Relaxed structures: Fd-3m Ca2Ta2O7(110) on Fd-3m Si(110)

1 cell of Ca2Ta2O7(110) on 4 of Si(110), with [1-10] along [1-10]; the film is strained by +4.3% and +4.3% in the plane and −2.1% along its normal. The learned potential PET-MAD placed the film on the substrate, for up to three pairs of terminations. DFT then relaxed up to 6 Å on each side of the interface, with the rest of the substrate held and the rest of the film rigid, and the same atoms of each slab alone.

The interface (20 Ca, 8 H, 70 O, 96 Si and 20 Ta atoms), relaxed in r2SCAN+rVV10:
214
Lattice="7.6806 0 0 0 10.862 0 0 0 57.6" pbc="T T F"
H 0.008 2.223 7.283
H 3.848 2.223 7.283
H 1.932 4.58 7.283
H 5.772 4.58 7.283
H 0.008 7.654 7.283
H 3.848 7.654 7.283
H 1.932 10.011 7.283
H 5.772 10.011 7.283
Si 1.927 0.02 8.499
Si 5.768 0.02 8.499
Si 0.008 1.355 8.5
Si 3.849 1.355 8.5
Si 1.927 5.451 8.499
Si 5.768 5.451 8.499
Si 0.008 6.786 8.5
Si 3.849 6.786 8.5
Si 0.006 2.723 10.399
Si 3.846 2.723 10.399
Si 1.927 4.077 10.398
Si 5.767 4.077 10.398
Si 0.006 8.154 10.399
Si 3.846 8.154 10.399
Si 1.927 9.508 10.398
Si 5.767 9.508 10.398
Si 1.922 0.004 12.313
Si 5.763 0.004 12.313
Si 0.004 1.359 12.312
Si 3.844 1.359 12.312
Si 1.922 5.435 12.313
Si 5.763 5.435 12.313
Si 0.004 6.79 12.312
Si 3.844 6.79 12.312
Si 0 2.716 14.226
Si 3.84 2.716 14.226
Si 1.92 4.073 14.226
Si 5.76 4.073 14.226
Si 0 8.146 14.226
Si 3.84 8.146 14.226
Si 1.92 9.504 14.226
Si 5.76 9.504 14.226
Si 1.92 0 16.146
Si 5.76 0 16.146
Si 0 1.358 16.146
Si 3.84 1.358 16.146
Si 1.92 5.431 16.146
Si 5.76 5.431 16.146
Si 0 6.789 16.146
Si 3.84 6.789 16.146
Si 0 2.716 18.067
Si 3.84 2.716 18.067
Si 1.92 4.073 18.067
Si 5.76 4.073 18.067
Si 0 8.146 18.067
Si 3.84 8.146 18.067
Si 1.92 9.504 18.067
Si 5.76 9.504 18.067
Si 1.92 0 19.987
Si 5.76 0 19.987
Si 0 1.358 19.987
Si 3.84 1.358 19.987
Si 1.92 5.431 19.987
Si 5.76 5.431 19.987
Si 0 6.789 19.987
Si 3.84 6.789 19.987
Si 0 2.716 21.907
Si 3.84 2.716 21.907
Si 1.92 4.073 21.907
Si 5.76 4.073 21.907
Si 0 8.146 21.907
Si 3.84 8.146 21.907
Si 1.92 9.504 21.907
Si 5.76 9.504 21.907
Si 1.92 0 23.827
Si 5.76 0 23.827
Si 0 1.358 23.827
Si 3.84 1.358 23.827
Si 1.92 5.431 23.827
Si 5.76 5.431 23.827
Si 0 6.789 23.827
Si 3.84 6.789 23.827
Si 3.842 2.732 25.738
Si 7.678 2.73 25.742
Si 3.867 8.146 25.748
Si 7.652 8.148 25.747
Si 1.92 9.477 25.745
Si 1.919 4.087 25.759
Si 5.76 4.096 25.785
Si 5.76 9.545 25.775
Si 1.921 0.015 27.616
Si 3.85 6.711 27.649
Si 5.761 0.07 27.69
Si 0.021 1.417 27.692
Si 3.821 1.417 27.684
Si 1.917 5.404 27.708
Si 7.667 6.715 27.65
Si 5.761 5.32 27.83
Si 3.852 8.46 29.146
Si 7.647 8.465 29.145
Si 3.686 2.872 29.536
Si 0.164 2.863 29.553
Si 1.911 9.63 29.651
Si 5.748 9.64 29.721
Si 5.765 4.026 29.848
Si 1.922 4.415 29.819
O 3.343 1.774 30.824
O 0.476 1.764 30.854
Ta 1.942 0.717 31.587
Ca 5.921 0.904 31.903
O 0.392 10.399 32.236
O 3.443 10.377 32.223
O 1.94 1.454 33.422
O 5.813 2.379 33.505
Ca 3.958 3.971 33.5
Ca 7.632 3.995 33.519
O 5.786 5.553 33.499
O 5.79 9.916 33.629
O 1.959 4.809 33.842
O 1.956 8.72 33.806
Ta 0.144 9.412 33.824
Ta 3.871 9.456 33.805
O 4.338 7.786 34.7
O 7.205 7.798 34.705
Ta 5.782 6.439 35.086
O 0.417 10.677 35.129
O 3.5 10.692 35.109
Ca 2.022 6.548 35.189
Ta 1.954 1.369 35.338
Ca 5.826 1.188 35.425
O 0.505 2.548 35.685
O 3.393 2.555 35.675
O 4.326 5.185 35.731
O 7.226 5.177 35.734
O 1.965 0.511 37.083
O 5.775 3.15 37.121
Ta 3.992 3.887 37.135
Ta 0.141 3.976 37.133
O 5.79 7.228 37.073
O 1.943 7.975 37.101
O 1.949 4.571 37.158
Ca 7.657 9.221 37.228
Ca 3.874 9.267 37.235
O 5.784 10.586 37.171
O 0.511 2.53 38.472
O 3.379 2.53 38.47
O 4.353 5.248 38.471
O 7.22 5.247 38.474
Ta 1.944 1.176 38.895
Ca 5.789 1.171 38.896
Ca 1.945 6.61 38.897
Ta 5.786 6.602 38.895
O 4.353 7.963 39.315
O 7.22 7.962 39.315
O 0.512 10.678 39.315
O 3.38 10.678 39.314
O 1.948 1.909 40.697
O 5.788 2.562 40.697
Ca 0.029 3.889 40.699
Ca 3.864 3.887 40.695
O 1.947 5.218 40.697
O 5.783 5.871 40.696
O 1.946 8.624 40.694
Ta 0.026 9.319 40.695
Ta 3.867 9.322 40.695
O 5.786 10.017 40.699
O 4.351 7.961 42.077
O 7.219 7.961 42.075
O 0.512 10.679 42.075
O 3.38 10.678 42.079
Ta 1.945 1.171 42.5
Ca 5.785 1.179 42.502
Ca 1.948 6.602 42.501
Ta 5.784 6.607 42.499
O 0.512 2.532 42.92
O 3.379 2.531 42.92
O 4.353 5.247 42.92
O 7.22 5.247 42.919
O 1.942 0.44 44.301
O 5.786 3.193 44.299
Ta 0.026 3.891 44.3
Ta 3.866 3.888 44.3
O 1.945 4.586 44.303
O 5.788 7.34 44.302
O 1.948 7.993 44.302
Ca 0.023 9.318 44.3
Ca 3.869 9.32 44.304
O 5.787 10.649 44.302
O 0.492 2.508 45.711
O 3.397 2.508 45.708
O 4.328 5.176 45.678
O 7.242 5.18 45.677
Ca 5.787 1.209 46.022
Ta 1.944 1.308 46.032
Ca 1.949 6.55 46.198
Ta 5.785 6.464 46.319
O 0.415 10.719 46.405
O 3.474 10.715 46.403
O 4.359 7.798 46.769
O 7.2 7.803 46.77
O 1.947 4.858 47.645
O 1.941 8.682 47.557
Ta 0.106 9.421 47.712
Ta 3.797 9.424 47.713
Ca 3.919 3.925 47.842
Ca 7.65 3.936 47.844
O 1.956 1.649 47.919
O 5.793 2.43 47.914
O 5.782 5.54 47.896
O 5.782 9.913 47.935
O 0.545 10.193 49.34
O 3.325 10.183 49.34
Ca 5.813 1.099 49.591
Ta 1.955 0.96 49.689
O 0.448 1.803 50.29
O 3.457 1.8 50.296

The strained slab of Fd-3m Ca2Ta2O7(110) alone (20 Ca, 70 O and 20 Ta atoms), relaxed in r2SCAN+rVV10:
110
Lattice="7.6806 0 0 0 10.862 0 0 0 33.6" pbc="T T F"
O 0.664 1.729 7.103
O 3.591 1.963 7.631
Ta 2.087 0.971 7.939
Ca 6.173 1.003 8.038
O 3.285 10.151 8.211
O 0.458 10.295 8.347
Ca 3.94 3.723 9.586
O 5.794 5.427 9.641
O 1.807 1.644 9.686
O 5.972 2.325 9.697
O 5.756 9.899 9.67
Ca 0.048 3.879 9.821
Ta 3.85 9.414 9.847
O 2.037 4.786 9.923
Ta 0.161 9.383 9.934
O 1.939 8.651 10.014
O 4.344 7.735 10.735
O 7.152 7.754 10.774
O 3.468 10.689 11.138
Ta 5.777 6.385 11.186
Ca 2.107 6.499 11.315
O 0.41 10.659 11.26
Ca 5.842 1.124 11.586
Ta 1.951 1.305 11.57
O 0.521 2.502 11.928
O 3.402 2.497 11.863
O 7.243 5.141 11.884
O 4.319 5.165 11.901
O 5.799 7.178 13.222
O 1.995 0.41 13.272
O 5.778 3.133 13.293
Ta 4 3.873 13.296
Ta 0.142 3.968 13.311
O 1.953 4.55 13.325
O 1.939 7.934 13.254
O 5.765 10.546 13.332
Ca 7.622 9.138 13.364
Ca 3.835 9.258 13.392
O 0.509 2.51 14.642
O 3.378 2.51 14.641
O 4.351 5.228 14.641
O 7.219 5.227 14.644
Ta 1.943 1.156 15.065
Ca 5.787 1.151 15.067
Ca 1.943 6.59 15.067
Ta 5.784 6.582 15.065
O 4.351 7.943 15.486
O 7.218 7.942 15.486
O 0.511 10.657 15.486
O 3.378 10.658 15.485
O 1.946 1.889 16.868
O 5.787 2.542 16.868
Ca 0.028 3.868 16.869
Ca 3.862 3.867 16.865
O 1.945 5.198 16.868
O 5.781 5.851 16.867
O 1.945 8.604 16.864
Ta 0.024 9.299 16.865
Ta 3.865 9.302 16.865
O 5.784 9.997 16.869
O 4.35 7.941 18.247
O 7.218 7.941 18.246
O 0.511 10.659 18.246
O 3.378 10.658 18.249
Ta 1.944 1.151 18.67
Ca 5.783 1.159 18.672
Ca 1.947 6.582 18.672
Ta 5.783 6.587 18.67
O 0.511 2.512 19.091
O 3.378 2.511 19.091
O 4.351 5.226 19.091
O 7.219 5.227 19.089
O 1.941 0.42 20.472
O 5.785 3.172 20.469
Ta 0.025 3.871 20.47
Ta 3.864 3.868 20.47
O 1.944 4.566 20.474
O 5.786 7.32 20.473
O 1.946 7.973 20.473
Ca 0.022 9.298 20.47
Ca 3.868 9.299 20.474
O 5.786 10.629 20.473
O 4.326 5.156 21.848
O 7.24 5.16 21.847
O 0.491 2.488 21.881
O 3.395 2.487 21.878
Ca 5.786 1.189 22.193
Ta 1.943 1.287 22.203
Ca 1.947 6.53 22.369
Ta 5.783 6.444 22.489
O 0.414 10.699 22.575
O 3.472 10.695 22.574
O 4.357 7.778 22.94
O 7.199 7.782 22.941
O 1.94 8.662 23.727
O 1.945 4.838 23.815
Ta 0.104 9.401 23.882
Ta 3.796 9.404 23.884
Ca 3.917 3.905 24.012
Ca 7.648 3.916 24.015
O 1.954 1.629 24.089
O 5.792 2.41 24.085
O 5.781 5.519 24.066
O 5.78 9.893 24.105
O 0.544 10.172 25.51
O 3.324 10.163 25.51
Ca 5.812 1.079 25.762
Ta 1.953 0.94 25.859
O 0.447 1.783 26.46
O 3.455 1.78 26.466
